Relaxed surfaces of RhPt2 (P-3m1)

Miller indices refer to the conventional cell with roughly a = 2.7 Å, c = 6.7 Å. A slab's termination, or an adsorbate's site, needn't be the most stable one. Unless it was free, the lattice is the bulk crystal's, which may come from another functional.

A (0001) slab (4 Pt and 2 Rh atoms), relaxed in RPBE:
6
Lattice="2.7958 0 0 -1.3979 2.4212 0 0 0 25.6361" pbc="T T F"
Pt 1.398 0.807 7.171
Rh 0 0 9.429
Pt 0 1.614 11.647
Pt 1.398 0.807 13.989
Rh 0 0 16.207
Pt 0 1.614 18.466

A (0001) slab with O added as an adsorbate (1 O, 28 Pt and 14 Rh atoms), relaxed in RPBE with the first 21 atoms held:
43
Lattice="-1.3979 7.2637 0 -6.9895 2.4212 0 0 0 25.6361" pbc="T T F"
Pt -1.398 0.807 5.921
Pt -5.592 3.228 5.921
Pt -2.796 3.228 5.921
Pt -6.99 5.65 5.921
Pt -4.194 5.65 5.921
Pt -1.398 5.65 5.921
Pt -5.592 8.071 5.921
Rh 0 0 8.179
Rh -4.194 2.421 8.179
Rh -1.398 2.421 8.179
Rh -5.592 4.842 8.179
Rh -2.796 4.842 8.179
Rh -6.99 7.264 8.179
Rh -4.194 7.264 8.179
Pt -2.796 1.614 10.397
Pt -6.99 4.035 10.397
Pt -4.194 4.035 10.397
Pt -1.398 4.035 10.397
Pt -5.592 6.457 10.397
Pt -2.796 6.457 10.397
Pt -6.99 8.878 10.397
Pt -1.398 0.807 12.74
Pt -5.59 3.232 12.742
Pt -2.8 3.229 12.742
Pt -6.977 5.648 12.742
Pt -4.192 5.646 12.742
Pt -1.405 5.64 12.742
Pt -5.597 8.082 12.742
Rh -6.985 2.421 14.949
Rh -1.4 2.425 14.949
Rh -4.196 7.26 14.949
Rh -4.157 2.404 15.005
Rh -5.625 4.819 15.005
Rh -2.799 4.883 15.005
Rh -6.99 7.264 14.951
Pt -4.194 4.035 17.218
Pt -1.396 4.05 17.206
Pt -5.605 6.451 17.206
Pt -6.977 8.869 17.206
Pt -2.856 1.639 17.282
Pt -6.938 4.075 17.282
Pt -2.787 6.392 17.282
O -1.398 0.807 18.497

A (0001) slab with O added as an adsorbate (1 O, 28 Pt and 14 Rh atoms), relaxed in RPBE with the first 21 atoms held:
43
Lattice="-1.3979 7.2637 0 -6.9895 2.4212 0 0 0 25.6361" pbc="T T F"
Pt -1.398 0.807 5.921
Pt -5.592 3.228 5.921
Pt -2.796 3.228 5.921
Pt -6.99 5.65 5.921
Pt -4.194 5.65 5.921
Pt -1.398 5.65 5.921
Pt -5.592 8.071 5.921
Rh 0 0 8.179
Rh -4.194 2.421 8.179
Rh -1.398 2.421 8.179
Rh -5.592 4.842 8.179
Rh -2.796 4.842 8.179
Rh -6.99 7.264 8.179
Rh -4.194 7.264 8.179
Pt -2.796 1.614 10.397
Pt -6.99 4.035 10.397
Pt -4.194 4.035 10.397
Pt -1.398 4.035 10.397
Pt -5.592 6.457 10.397
Pt -2.796 6.457 10.397
Pt -6.99 8.878 10.397
Pt -1.402 0.81 12.74
Pt -5.587 3.231 12.74
Pt -2.796 3.228 12.737
Pt -6.99 5.649 12.745
Pt -4.193 5.649 12.745
Pt -1.398 5.644 12.74
Pt -5.591 8.072 12.745
Rh 0 0 14.936
Rh -4.201 2.411 14.966
Rh -1.386 2.42 14.966
Rh -5.616 4.842 14.972
Rh -2.801 4.854 14.966
Rh -4.181 7.243 14.972
Rh -6.978 7.285 14.972
Pt -2.81 1.621 17.199
Pt -4.181 4.044 17.199
Pt -1.397 4.02 17.199
Pt -5.592 6.457 17.219
Pt -6.998 4.075 17.3
Pt -2.826 6.429 17.3
Pt -6.951 8.865 17.3
O 0 0 18.56

A (0001) slab with OH added as an adsorbate (1 H, 1 O, 28 Pt and 14 Rh atoms), relaxed in RPBE with the first 21 atoms held:
44
Lattice="-1.3979 7.2637 0 -6.9895 2.4212 0 0 0 25.6361" pbc="T T F"
Pt -1.398 0.807 5.921
Pt -5.592 3.228 5.921
Pt -2.796 3.228 5.921
Pt -6.99 5.65 5.921
Pt -4.194 5.65 5.921
Pt -1.398 5.65 5.921
Pt -5.592 8.071 5.921
Rh 0 0 8.179
Rh -4.194 2.421 8.179
Rh -1.398 2.421 8.179
Rh -5.592 4.842 8.179
Rh -2.796 4.842 8.179
Rh -6.99 7.264 8.179
Rh -4.194 7.264 8.179
Pt -2.796 1.614 10.397
Pt -6.99 4.035 10.397
Pt -4.194 4.035 10.397
Pt -1.398 4.035 10.397
Pt -5.592 6.457 10.397
Pt -2.796 6.457 10.397
Pt -6.99 8.878 10.397
Pt -2.786 3.226 12.739
Pt -4.195 5.645 12.732
Pt -1.399 5.66 12.738
Pt -5.59 8.07 12.732
Pt -1.395 0.81 12.755
Pt -5.59 3.228 12.753
Pt -6.989 5.65 12.753
Rh -4.19 2.415 14.948
Rh -2.796 4.839 14.939
Rh -6.993 7.271 14.949
Rh -4.2 7.257 14.948
Rh -1.37 2.407 15
Rh -6.989 2.452 15.002
Rh -5.603 4.835 14.982
Pt -2.824 1.606 17.206
Pt -4.191 4.03 17.204
Pt -1.418 4.04 17.206
Pt -2.814 6.43 17.205
Pt -5.595 6.459 17.208
Pt -6.991 8.855 17.21
Pt -7.009 4.019 17.338
O -7.055 3.996 19.35
H -6.227 4.407 19.66

A (0001) slab with OH added as an adsorbate (1 H, 1 O, 28 Pt and 14 Rh atoms), relaxed in RPBE with the first 21 atoms held:
44
Lattice="-1.3979 7.2637 0 -6.9895 2.4212 0 0 0 25.6361" pbc="T T F"
Pt -1.398 0.807 5.921
Pt -5.592 3.228 5.921
Pt -2.796 3.228 5.921
Pt -6.99 5.65 5.921
Pt -4.194 5.65 5.921
Pt -1.398 5.65 5.921
Pt -5.592 8.071 5.921
Rh 0 0 8.179
Rh -4.194 2.421 8.179
Rh -1.398 2.421 8.179
Rh -5.592 4.842 8.179
Rh -2.796 4.842 8.179
Rh -6.99 7.264 8.179
Rh -4.194 7.264 8.179
Pt -2.796 1.614 10.397
Pt -6.99 4.035 10.397
Pt -4.194 4.035 10.397
Pt -1.398 4.035 10.397
Pt -5.592 6.457 10.397
Pt -2.796 6.457 10.397
Pt -6.99 8.878 10.397
Pt -1.415 0.814 12.738
Pt -5.601 3.236 12.743
Pt -2.796 3.248 12.738
Pt -1.413 5.65 12.743
Pt -6.983 5.65 12.746
Pt -5.598 8.08 12.726
Pt -4.204 5.645 12.762
Rh -0.009 0.006 14.944
Rh -4.191 2.437 14.923
Rh -1.397 2.435 14.949
Rh -6.988 7.262 14.942
Rh -5.651 4.818 15.033
Rh -2.802 4.903 15.033
Rh -4.205 7.26 14.956
Pt -2.82 1.629 17.158
Pt -4.164 4.028 17.225
Pt -1.371 4.008 17.218
Pt -5.567 6.448 17.225
Pt -6.933 8.842 17.173
Pt -6.94 4.017 17.29
Pt -2.74 6.424 17.286
O -0.695 0.399 19.008
H -1.489 0.853 19.354
